Relaxed structures: Fm-3m TaC(100) on P63/mmc Ru(10-10)

7 cells of TaC(100) on 6 of Ru(10-10), with [01-3] along [2-42-3]; the film is strained by +2.4% and −2.9% in the plane and +0.3% along its normal. The learned potential PET-MAD placed the film on the substrate, for up to three pairs of terminations. DFT then relaxed up to 6 Å on each side of the interface, with the rest of the substrate held and the rest of the film rigid, and the same atoms of each slab alone.

The interface (42 C, 60 Ru and 42 Ta atoms), relaxed in r2SCAN+rVV10:
144
Lattice="5.3983 4.2669 0 -5.3983 8.5338 0 0 0 38.4" pbc="T T F"
Ru 0.001 3.196 7.631
Ru 2.7 3.196 7.631
Ru -2.698 7.463 7.631
Ru 0.001 7.463 7.631
Ru 2.7 7.463 7.631
Ru 0.001 11.73 7.631
Ru -1.348 5.33 8.293
Ru 1.352 5.33 8.293
Ru 4.051 5.33 8.293
Ru -4.047 9.597 8.293
Ru -1.348 9.597 8.293
Ru 1.352 9.597 8.293
Ru -1.35 3.199 9.816
Ru 1.349 3.199 9.816
Ru 4.048 3.199 9.816
Ru -4.05 7.466 9.816
Ru -1.35 7.466 9.816
Ru 1.349 7.466 9.816
Ru 0 1.065 10.586
Ru -2.699 5.331 10.586
Ru 0 5.331 10.586
Ru 2.699 5.331 10.586
Ru -2.699 9.598 10.586
Ru 0 9.598 10.586
Ru -0.001 3.2 12.17
Ru 2.698 3.2 12.17
Ru -2.7 7.466 12.17
Ru -0.001 7.466 12.17
Ru 2.698 7.466 12.17
Ru -0.001 11.733 12.17
Ru -1.345 5.33 12.943
Ru 1.349 5.333 12.945
Ru 4.043 5.335 12.943
Ru -4.047 9.599 12.938
Ru -1.35 9.6 12.941
Ru 1.346 9.6 12.938
Ru -1.35 3.199 14.515
Ru 1.371 3.187 14.506
Ru -4.05 7.466 14.522
Ru -1.374 7.482 14.515
Ru 1.327 7.479 14.506
Ru -1.327 11.717 14.515
Ru -0.01 1.068 15.246
Ru -2.69 5.331 15.246
Ru 0.016 5.334 15.264
Ru 2.682 5.331 15.263
Ru -2.704 9.601 15.28
Ru 0.003 9.599 15.28
Ru 0.016 3.187 16.773
Ru 2.707 3.168 16.802
Ru -2.704 7.452 16.814
Ru -0.011 7.498 16.804
Ru 2.681 7.478 16.773
Ru 0.003 11.748 16.813
Ru -1.298 5.241 17.514
Ru 3.995 5.423 17.514
Ru 1.246 1.117 17.598
Ru 1.348 5.333 17.622
Ru 1.451 9.548 17.596
Ru -1.35 9.6 17.66
C -0.152 5.064 19.336
C 2.855 5.603 19.338
C 0.611 1.915 19.516
Ta -1.347 3.199 19.465
C -0.982 8.158 19.465
C 2.092 8.752 19.515
C -1.714 11.043 19.466
Ta 1.835 3.629 19.573
Ta 0.868 7.039 19.573
C -4.047 7.467 19.643
Ta 4.923 4.315 19.667
Ta -2.221 6.352 19.667
Ta -2.872 9.216 19.816
Ta 0.175 9.985 19.816
C -1.347 3.2 21.707
C 1.736 3.798 21.747
Ta -0.161 5.013 21.689
Ta 2.865 5.654 21.689
C 0.967 6.869 21.747
Ta 0.514 2.004 21.781
C 4.808 4.419 21.823
C -2.105 6.248 21.822
Ta 2.189 8.663 21.78
Ta -4.048 7.468 21.915
Ta -0.921 8.056 21.865
C -2.896 9.297 21.907
C 0.201 9.904 21.906
Ta -1.774 11.145 21.865
C 0.579 1.988 24.02
Ta -1.348 3.2 24.012
Ta 1.722 3.826 24.002
Ta 4.798 4.439 24.027
C -0.189 5.025 23.991
C 2.892 5.642 23.991
Ta -2.094 6.227 24.026
Ta 0.981 6.842 24.001
C 2.125 8.679 24.02
Ta -2.897 9.307 24.049
Ta 0.202 9.894 24.049
C -4.047 7.467 24.078
C -0.962 8.072 24.051
C -1.733 11.129 24.051
Ta 0.58 1.981 26.256
C -1.348 3.2 26.256
C 1.737 3.81 26.256
C 4.822 4.419 26.256
Ta -0.191 5.029 26.256
Ta 2.894 5.638 26.256
C -2.119 6.248 26.256
C 0.966 6.858 26.256
Ta -4.047 7.467 26.256
Ta -0.962 8.077 26.256
Ta 2.123 8.686 26.256
C -2.89 9.296 26.256
C 0.195 9.905 26.256
Ta -1.733 11.125 26.256
Ta -1.349 3.2 28.428
Ta 1.736 3.81 28.428
Ta 4.821 4.419 28.428
Ta -2.12 6.248 28.428
Ta 0.965 6.857 28.428
Ta -2.891 9.296 28.428
Ta 0.194 9.905 28.428
C 0.579 1.981 28.506
C -0.193 5.029 28.506
C 2.892 5.639 28.506
C -4.048 7.467 28.506
C -0.964 8.077 28.506
C 2.121 8.686 28.506
C -1.735 11.125 28.506
Ta 0.583 1.985 30.564
Ta -0.189 5.032 30.564
Ta 2.896 5.642 30.564
Ta -4.045 7.471 30.564
Ta -0.96 8.08 30.564
Ta 2.125 8.69 30.564
Ta -1.731 11.128 30.564
C -1.346 3.203 30.793
C 1.739 3.812 30.793
C 4.824 4.422 30.793
C -2.117 6.25 30.793
C 0.968 6.86 30.793
C -2.888 9.298 30.793
C 0.197 9.908 30.793

The strained slab of Fm-3m TaC(100) alone (42 C and 42 Ta atoms), relaxed in r2SCAN+rVV10:
84
Lattice="5.3983 4.2669 0 -5.3983 8.5338 0 0 0 25.6" pbc="T T F"
C 0.588 1.976 7.161
C -0.183 5.023 7.161
C 2.902 5.633 7.161
C -4.039 7.462 7.161
C -0.954 8.071 7.161
C 2.13 8.681 7.161
C -1.726 11.119 7.161
Ta -1.34 3.195 7.365
Ta 1.745 3.804 7.365
Ta 4.83 4.414 7.365
Ta -2.111 6.243 7.365
Ta 0.974 6.852 7.365
Ta -2.882 9.29 7.365
Ta 0.202 9.9 7.365
C -1.34 3.195 9.432
C 1.744 3.804 9.432
C 4.829 4.414 9.432
C -2.111 6.242 9.432
C 0.973 6.852 9.432
C -2.883 9.29 9.432
C 0.202 9.9 9.432
Ta 0.588 1.976 9.51
Ta -0.184 5.023 9.51
Ta 2.901 5.633 9.51
Ta -4.04 7.462 9.51
Ta -0.955 8.071 9.51
Ta 2.13 8.681 9.51
Ta -1.726 11.119 9.51
C 0.586 1.976 11.715
Ta -1.341 3.195 11.656
Ta 1.743 3.805 11.656
Ta 4.828 4.415 11.656
C -0.185 5.024 11.715
C 2.9 5.634 11.715
Ta -2.113 6.243 11.656
Ta 0.972 6.853 11.656
C -4.041 7.462 11.715
C -0.956 8.072 11.715
C 2.129 8.682 11.715
Ta -2.884 9.291 11.656
Ta 0.201 9.901 11.656
C -1.727 11.12 11.715
Ta 0.588 1.976 13.912
C -1.34 3.195 13.912
C 1.745 3.804 13.912
C 4.83 4.414 13.912
Ta -0.183 5.023 13.912
Ta 2.902 5.633 13.912
C -2.111 6.243 13.912
C 0.974 6.852 13.912
Ta -4.039 7.462 13.912
Ta -0.954 8.071 13.912
Ta 2.131 8.681 13.912
C -2.882 9.29 13.912
C 0.203 9.9 13.912
Ta -1.725 11.119 13.912
Ta -1.341 3.195 16.084
Ta 1.744 3.804 16.084
Ta 4.829 4.414 16.084
Ta -2.112 6.242 16.084
Ta 0.973 6.852 16.084
Ta -2.883 9.29 16.084
Ta 0.201 9.9 16.084
C 0.587 1.976 16.162
C -0.185 5.024 16.162
C 2.9 5.633 16.162
C -4.041 7.462 16.162
C -0.956 8.071 16.162
C 2.129 8.681 16.162
C -1.727 11.119 16.162
Ta 0.59 1.979 18.22
Ta -0.181 5.027 18.22
Ta 2.904 5.636 18.22
Ta -4.037 7.465 18.22
Ta -0.952 8.075 18.22
Ta 2.133 8.684 18.22
Ta -1.723 11.122 18.22
C -1.338 3.197 18.45
C 1.747 3.807 18.45
C 4.832 4.416 18.45
C -2.109 6.245 18.45
C 0.976 6.854 18.45
C -2.88 9.293 18.45
C 0.204 9.902 18.45
